Relaxed structures: Pm-3m Ti3AlN(111) on Fm-3m Cu(111)

3 cells of Ti3AlN(111) on 16 of Cu(111), with [11-2] along [10-1]; the film is strained by +0.3% and +0.3% in the plane and −0.2% along its normal. The learned potential PET-MAD placed the film on the substrate, for up to three pairs of terminations. DFT then relaxed up to 6 Å on each side of the interface, with the rest of the substrate held and the rest of the film rigid, and the same atoms of each slab alone.

The interface (15 Al, 96 Cu, 15 N and 45 Ti atoms), relaxed in r2SCAN+rVV10:
171
Lattice="10.0957 0 0 -5.0479 8.7432 0 0 0 35.84" pbc="T T F"
Cu 1.262 0.724 6.564
Cu 3.787 0.724 6.564
Cu 6.31 0.724 6.564
Cu 8.834 0.724 6.564
Cu 0.001 2.909 6.564
Cu 2.524 2.909 6.564
Cu 5.048 2.909 6.564
Cu 7.572 2.909 6.564
Cu -1.261 5.095 6.564
Cu 1.262 5.095 6.564
Cu 3.786 5.095 6.564
Cu 6.31 5.095 6.564
Cu -2.523 7.281 6.564
Cu 0.001 7.281 6.564
Cu 2.525 7.281 6.564
Cu 5.048 7.281 6.564
Cu 0 1.452 8.592
Cu 2.524 1.452 8.592
Cu 5.048 1.452 8.592
Cu 7.572 1.452 8.592
Cu -1.262 3.638 8.592
Cu 1.262 3.638 8.592
Cu 3.786 3.638 8.592
Cu 6.31 3.638 8.592
Cu -2.524 5.824 8.592
Cu 0 5.824 8.592
Cu 2.524 5.824 8.592
Cu 5.048 5.824 8.592
Cu -3.786 8.009 8.592
Cu -1.262 8.009 8.592
Cu 1.262 8.009 8.592
Cu 3.786 8.009 8.592
Cu 0.005 0.002 10.624
Cu 2.529 0.002 10.624
Cu 5.053 0.002 10.624
Cu 7.577 0.002 10.624
Cu -1.257 2.188 10.624
Cu 1.267 2.188 10.624
Cu 3.791 2.188 10.624
Cu 6.315 2.188 10.624
Cu -2.519 4.374 10.624
Cu 0.005 4.374 10.624
Cu 2.529 4.374 10.624
Cu 5.053 4.374 10.624
Cu -3.781 6.559 10.624
Cu -1.257 6.559 10.624
Cu 1.267 6.559 10.624
Cu 3.791 6.559 10.624
Cu 1.28 0.725 12.676
Cu 3.805 0.725 12.672
Cu 6.328 0.73 12.671
Cu 8.857 0.722 12.668
Cu 0.008 2.912 12.664
Cu 2.536 2.908 12.673
Cu 5.055 2.915 12.672
Cu 7.583 2.91 12.671
Cu -1.247 5.099 12.68
Cu 1.28 5.092 12.671
Cu 3.798 5.101 12.674
Cu 6.327 5.098 12.662
Cu -2.513 7.286 12.673
Cu 0.014 7.279 12.663
Cu 2.532 7.291 12.666
Cu 5.055 7.279 12.668
Cu 2.564 1.43 14.728
Cu 7.634 1.431 14.715
Cu 0.039 1.468 14.733
Cu 5.082 1.47 14.729
Cu -1.26 3.63 14.732
Cu 1.272 3.622 14.721
Cu 3.78 3.642 14.726
Cu 6.325 3.642 14.717
Cu -2.507 5.841 14.729
Cu 0.045 5.81 14.725
Cu 5.08 5.8 14.729
Cu 2.54 5.859 14.717
Cu -3.804 7.991 14.719
Cu -1.234 8 14.719
Cu 1.255 8.018 14.733
Cu 3.799 8.005 14.73
Cu 6.48 2.166 16.737
Cu 2.463 4.488 16.744
Cu -2.575 8.617 16.745
Cu 4.977 0.102 16.811
Cu 10.045 0.07 16.797
Cu 1.421 2.174 16.806
Cu 3.818 2.198 16.825
Cu -0.022 4.284 16.798
Cu 5.013 4.259 16.809
Cu 7.53 4.44 16.795
Cu -1.143 6.531 16.78
Cu 3.906 6.543 16.79
Cu 2.491 8.656 16.807
Cu -1.198 2.192 16.857
Cu -3.772 6.533 16.854
Cu 1.268 6.589 16.855
Ti 3.032 0.785 18.998
Al 0.448 2.22 18.973
Ti 5.472 2.219 18.994
Ti 2.991 3.615 19
Al 5.527 5.137 18.966
Ti 0.439 5.26 19.047
Ti -2.158 6.484 19.048
Al 0.492 8.031 18.969
Ti 8.188 0.794 19.053
Ti -1.915 3.632 19.055
Ti 2.885 6.696 19.051
Ti 5.482 7.885 19.057
N 7.172 2.211 20.11
N 2.173 5.107 20.111
N -2.884 8.064 20.117
Ti 6.367 0.74 21.323
Ti 1.294 0.752 21.319
Al 3.832 2.207 21.29
Ti 1.291 3.675 21.328
Ti 6.371 3.673 21.328
Al -1.214 5.124 21.298
Ti 3.84 5.138 21.321
Ti -1.209 8.021 21.321
Al 3.834 8.037 21.302
Ti -1.262 2.211 21.383
Ti 1.333 6.543 21.378
Ti -3.716 6.611 21.376
N 0.462 2.203 22.495
N 5.514 5.12 22.497
N 0.465 8.03 22.494
Ti -0.366 0.737 23.687
Ti 4.667 0.748 23.672
Ti 2.15 2.202 23.674
Al 7.183 2.2 23.693
Ti -0.368 3.662 23.686
Ti 4.666 3.654 23.675
Ti -2.903 5.106 23.686
Al 2.15 5.109 23.692
Ti -0.39 6.578 23.685
Ti 4.663 6.569 23.685
Al -2.898 8.038 23.692
Ti 2.143 8.043 23.686
N 3.824 2.195 24.869
N -1.224 5.109 24.869
N 3.824 8.024 24.869
Al 0.458 2.195 26.035
Ti 5.505 2.194 26.05
Ti 0.457 5.108 26.05
Al 5.505 5.109 26.035
Ti -4.591 8.023 26.05
Al 0.458 8.023 26.035
Ti 2.984 0.739 26.053
Ti 8.031 0.737 26.053
Ti -2.064 3.653 26.053
Ti 2.983 3.651 26.053
Ti -2.064 6.566 26.053
Ti 2.984 6.568 26.053
N 7.189 2.196 27.253
N 2.141 5.111 27.253
N -2.907 8.025 27.253
Al 3.819 2.196 28.379
Al -1.228 5.11 28.379
Al 3.819 8.024 28.379
Ti 1.3 0.724 28.482
Ti 6.345 0.749 28.476
Ti -1.244 2.19 28.487
Ti 6.348 3.638 28.482
Ti 1.297 3.663 28.476
Ti 3.804 5.104 28.487
Ti -3.751 6.578 28.476
Ti 1.3 6.552 28.482
Ti -1.244 8.019 28.487
N 0.456 2.194 29.344
N 5.504 5.108 29.344
N 0.456 8.023 29.344

The strained slab of Pm-3m Ti3AlN(111) alone (15 Al, 15 N and 45 Ti atoms), relaxed in r2SCAN+rVV10:
75
Lattice="10.0957 0 0 -5.0479 8.7432 0 0 0 24" pbc="T T F"
Al 0.47 2.217 6.704
Al 5.516 5.131 6.703
Al 0.469 8.044 6.704
Ti 2.992 0.751 6.946
Ti 8.039 0.766 6.94
Ti 5.524 2.216 6.939
Ti -2.059 3.666 6.944
Ti 2.99 3.678 6.942
Ti 0.474 5.129 6.942
Ti -2.06 6.592 6.942
Ti 2.989 6.583 6.947
Ti -4.573 8.044 6.94
N 7.198 2.216 8.045
N 2.15 5.13 8.045
N -2.898 8.045 8.045
Ti 1.31 0.758 9.233
Ti 6.356 0.755 9.228
Ti -1.216 2.215 9.232
Al 3.833 2.215 9.165
Ti 1.309 3.67 9.229
Ti 6.356 3.671 9.232
Al -1.216 5.129 9.165
Ti 3.832 5.129 9.233
Ti -3.741 6.585 9.228
Ti 1.308 6.584 9.235
Ti -1.217 8.04 9.234
Al 3.833 8.045 9.165
N 0.465 2.212 10.401
N 5.513 5.126 10.401
N 0.465 8.041 10.401
Ti -0.378 0.751 11.581
Ti 4.671 0.756 11.578
Ti 2.15 2.211 11.578
Al 7.194 2.21 11.589
Ti -0.377 3.671 11.578
Ti 4.671 3.665 11.582
Ti -2.898 5.126 11.577
Al 2.147 5.124 11.589
Ti -0.377 6.58 11.583
Ti 4.67 6.584 11.579
Al -2.902 8.039 11.589
Ti 2.15 8.04 11.578
N 3.826 2.206 12.766
N -1.222 5.12 12.766
N 3.826 8.035 12.766
Ti 8.034 0.748 13.95
Al 0.46 2.205 13.932
Ti 5.508 2.205 13.947
Ti 2.986 3.662 13.95
Ti 0.46 5.119 13.947
Al 5.508 5.12 13.932
Ti -2.062 6.577 13.95
Ti -4.588 8.034 13.947
Al 0.46 8.034 13.932
Ti 2.986 0.75 13.95
Ti -2.062 3.664 13.95
Ti 2.986 6.579 13.95
N 7.192 2.207 15.15
N 2.144 5.122 15.15
N -2.904 8.036 15.15
Al 3.822 2.207 16.276
Al -1.226 5.121 16.276
Al 3.822 8.036 16.276
Ti 1.303 0.734 16.379
Ti 6.348 0.76 16.373
Ti -1.241 2.201 16.384
Ti 6.351 3.649 16.379
Ti 1.3 3.674 16.373
Ti 3.807 5.115 16.384
Ti -3.748 6.589 16.373
Ti 1.303 6.563 16.379
Ti -1.241 8.03 16.384
N 0.458 2.205 17.241
N 5.506 5.12 17.241
N 0.458 8.034 17.241

The interface (15 Al, 96 Cu, 15 N and 45 Ti atoms), relaxed in r2SCAN+rVV10:
171
Lattice="10.0957 0 0 -5.0479 8.7432 0 0 0 35.84" pbc="T T F"
Cu 1.262 0.724 6.886
Cu 3.787 0.724 6.886
Cu 6.31 0.724 6.886
Cu 8.834 0.724 6.886
Cu 0.001 2.909 6.886
Cu 2.524 2.909 6.886
Cu 5.048 2.909 6.886
Cu 7.572 2.909 6.886
Cu -1.261 5.095 6.886
Cu 1.262 5.095 6.886
Cu 3.786 5.095 6.886
Cu 6.31 5.095 6.886
Cu -2.523 7.281 6.886
Cu 0.001 7.281 6.886
Cu 2.525 7.281 6.886
Cu 5.048 7.281 6.886
Cu 0 1.452 8.914
Cu 2.524 1.452 8.914
Cu 5.048 1.452 8.914
Cu 7.572 1.452 8.914
Cu -1.262 3.638 8.914
Cu 1.262 3.638 8.914
Cu 3.786 3.638 8.914
Cu 6.31 3.638 8.914
Cu -2.524 5.824 8.914
Cu 0 5.824 8.914
Cu 2.524 5.824 8.914
Cu 5.048 5.824 8.914
Cu -3.786 8.009 8.914
Cu -1.262 8.009 8.914
Cu 1.262 8.009 8.914
Cu 3.786 8.009 8.914
Cu 0.005 0.002 10.946
Cu 2.529 0.002 10.946
Cu 5.053 0.002 10.946
Cu 7.577 0.002 10.946
Cu -1.257 2.188 10.946
Cu 1.267 2.188 10.946
Cu 3.791 2.188 10.946
Cu 6.315 2.188 10.946
Cu -2.519 4.374 10.946
Cu 0.005 4.374 10.946
Cu 2.529 4.374 10.946
Cu 5.053 4.374 10.946
Cu -3.781 6.559 10.946
Cu -1.257 6.559 10.946
Cu 1.267 6.559 10.946
Cu 3.791 6.559 10.946
Cu 1.276 0.729 12.996
Cu 3.802 0.725 12.997
Cu 6.324 0.725 13.002
Cu 8.849 0.726 12.994
Cu 0.013 2.918 13.001
Cu 2.532 2.912 12.992
Cu 5.053 2.921 12.98
Cu 7.584 2.905 12.982
Cu -1.244 5.103 13.001
Cu 1.281 5.1 13
Cu 3.795 5.103 12.998
Cu 6.33 5.101 12.981
Cu -2.512 7.287 12.991
Cu 0.011 7.281 13.002
Cu 2.532 7.289 13.003
Cu 5.056 7.283 12.996
Cu 5.069 1.493 15.034
Cu -1.271 3.623 15.041
Cu 6.332 3.638 15.017
Cu 5.097 5.81 15.039
Cu -3.785 8.004 15.049
Cu 2.56 1.442 15.053
Cu 7.611 1.439 15.059
Cu 0.022 1.473 15.055
Cu 1.287 3.648 15.06
Cu 3.777 3.631 15.051
Cu 0.024 5.803 15.069
Cu 2.563 5.84 15.074
Cu -2.499 5.851 15.054
Cu -1.238 8.003 15.057
Cu 1.261 8.021 15.071
Cu 3.797 8.009 15.058
Cu 10.034 0.041 17.066
Cu 4.992 0.131 17.105
Cu 6.396 2.149 17.066
Cu 1.351 2.229 17.073
Cu -0.051 4.255 17.116
Cu 4.999 4.324 17.05
Cu -2.511 4.444 17.059
Cu 1.28 6.56 17.063
Cu 3.955 6.553 17.121
Cu -2.501 8.65 17.074
Cu 3.788 2.21 17.187
Cu 8.837 2.171 17.198
Cu 2.511 4.425 17.165
Cu -3.737 6.555 17.187
Cu -1.184 6.554 17.164
Cu 2.514 8.691 17.167
N 1.26 0.738 18.488
N 6.314 3.652 18.499
N 1.261 6.572 18.964
Ti 0.364 5.027 19.448
Ti 3.049 6.582 19.436
Ti 0.372 8.126 19.431
Al 7.998 0.753 19.48
Ti 2.962 0.853 19.462
Ti 0.32 2.161 19.473
Ti 5.356 2.243 19.47
Ti 8.011 3.549 19.477
Al 2.94 3.651 19.477
Ti 5.542 5.185 19.454
Al -2.108 6.565 19.47
Ti -4.531 7.951 19.468
N 4.61 0.767 20.655
N -0.435 3.628 20.662
N 4.656 6.571 20.656
Ti 6.317 0.757 21.82
Ti 1.271 3.639 21.822
Ti -1.282 5.112 21.823
Ti 3.788 5.093 21.816
Ti -1.284 8.02 21.815
Ti 3.793 8.043 21.821
Al 1.258 0.739 21.856
Ti -1.256 2.206 21.908
Ti 3.787 2.188 21.894
Al 6.308 3.653 21.857
Al 1.259 6.569 21.855
Ti 6.298 6.566 21.892
N 7.979 0.722 23.032
N 2.933 3.664 23.031
N -2.094 6.566 23.03
Al 4.619 0.731 24.211
Ti 9.669 0.731 24.21
Ti 2.096 2.189 24.208
Ti 7.146 2.188 24.215
Al -0.429 3.645 24.211
Ti 4.621 3.645 24.21
Ti 2.098 5.103 24.215
Ti 7.144 5.103 24.208
Ti -0.427 6.559 24.21
Al 4.619 6.559 24.211
Ti -2.95 8.017 24.215
Ti 2.096 8.018 24.208
N 1.255 0.734 25.388
N 6.302 3.648 25.388
N 1.255 6.563 25.388
Ti 2.938 0.733 26.555
Al 7.985 0.736 26.566
Ti 0.414 2.194 26.554
Ti 5.462 2.192 26.555
Ti 7.986 3.647 26.555
Al 2.937 3.651 26.566
Ti 0.414 5.106 26.555
Ti 5.462 5.108 26.554
Al -2.111 6.565 26.566
Ti 2.938 6.562 26.555
Ti 0.414 8.023 26.554
Ti 5.462 8.021 26.555
N 4.619 0.737 27.724
N -0.429 3.651 27.724
N 4.619 6.566 27.724
Ti 6.308 0.733 28.859
Ti 3.771 2.2 28.854
Ti 8.818 2.19 28.854
Ti 1.26 3.648 28.859
Ti -1.277 5.114 28.854
Ti 3.77 5.104 28.854
Ti -3.788 6.562 28.859
Ti -1.278 8.019 28.854
Ti 3.771 8.029 28.854
Al 1.254 0.737 29.031
Al 6.302 3.651 29.031
Al 1.254 6.566 29.031

The strained slab of Pm-3m Ti3AlN(111) alone (15 Al, 15 N and 45 Ti atoms), relaxed in r2SCAN+rVV10:
75
Lattice="10.0957 0 0 -5.0479 8.7432 0 0 0 24" pbc="T T F"
N 1.261 0.757 6.813
N 6.309 3.672 6.813
N 1.261 6.586 6.813
Ti 2.978 0.758 7.615
Ti 0.403 2.245 7.615
Ti 5.451 2.186 7.62
Ti -2.07 3.673 7.615
Ti 0.403 5.1 7.62
Ti 5.451 5.16 7.615
Ti 2.978 6.587 7.615
Ti 5.451 8.015 7.62
Ti 0.403 8.074 7.615
Al 7.99 0.755 7.727
Al 2.943 3.67 7.727
Al -2.105 6.584 7.727
N 4.625 0.755 8.835
N -0.423 3.669 8.835
N 4.625 6.584 8.835
Al 1.258 0.752 10.022
Al 6.306 3.666 10.022
Al 1.258 6.58 10.022
Ti 6.302 0.752 10.058
Ti -1.262 2.213 10.056
Ti 3.784 2.206 10.058
Ti 1.254 3.667 10.058
Ti -1.264 5.12 10.058
Ti 3.786 5.128 10.056
Ti -3.794 6.581 10.058
Ti -1.262 8.042 10.056
Ti 3.784 8.034 10.058
N 7.988 0.752 11.234
N 2.941 3.667 11.234
N -2.107 6.581 11.234
Ti -0.426 0.747 12.415
Al 4.62 0.747 12.416
Ti 2.097 2.205 12.413
Ti 7.147 2.204 12.42
Al -0.428 3.661 12.416
Ti 4.622 3.661 12.415
Ti -2.951 5.119 12.413
Ti 2.099 5.119 12.42
Ti -0.426 6.575 12.415
Al 4.62 6.575 12.416
Ti -2.949 8.033 12.42
Ti 2.097 8.034 12.413
N 1.256 0.75 13.592
N 6.303 3.664 13.592
N 1.256 6.579 13.592
Ti 2.939 0.749 14.759
Al 7.986 0.752 14.77
Ti 0.415 2.21 14.759
Ti 5.463 2.208 14.76
Ti -2.109 3.663 14.759
Al 2.938 3.666 14.77
Ti 0.415 5.122 14.76
Ti 5.463 5.124 14.759
Al -2.11 6.581 14.77
Ti 2.939 6.578 14.759
Ti -4.633 8.037 14.76
Ti 0.415 8.039 14.759
N 4.62 0.753 15.929
N -0.428 3.667 15.929
N 4.62 6.582 15.929
Ti 6.309 0.749 17.064
Ti 3.772 2.216 17.059
Ti 8.819 2.206 17.059
Ti 1.261 3.664 17.064
Ti -1.276 5.13 17.059
Ti 3.771 5.12 17.059
Ti -3.787 6.578 17.064
Ti -1.277 8.034 17.059
Ti 3.772 8.045 17.059
Al 1.255 0.753 17.236
Al 6.303 3.667 17.236
Al 1.255 6.582 17.236
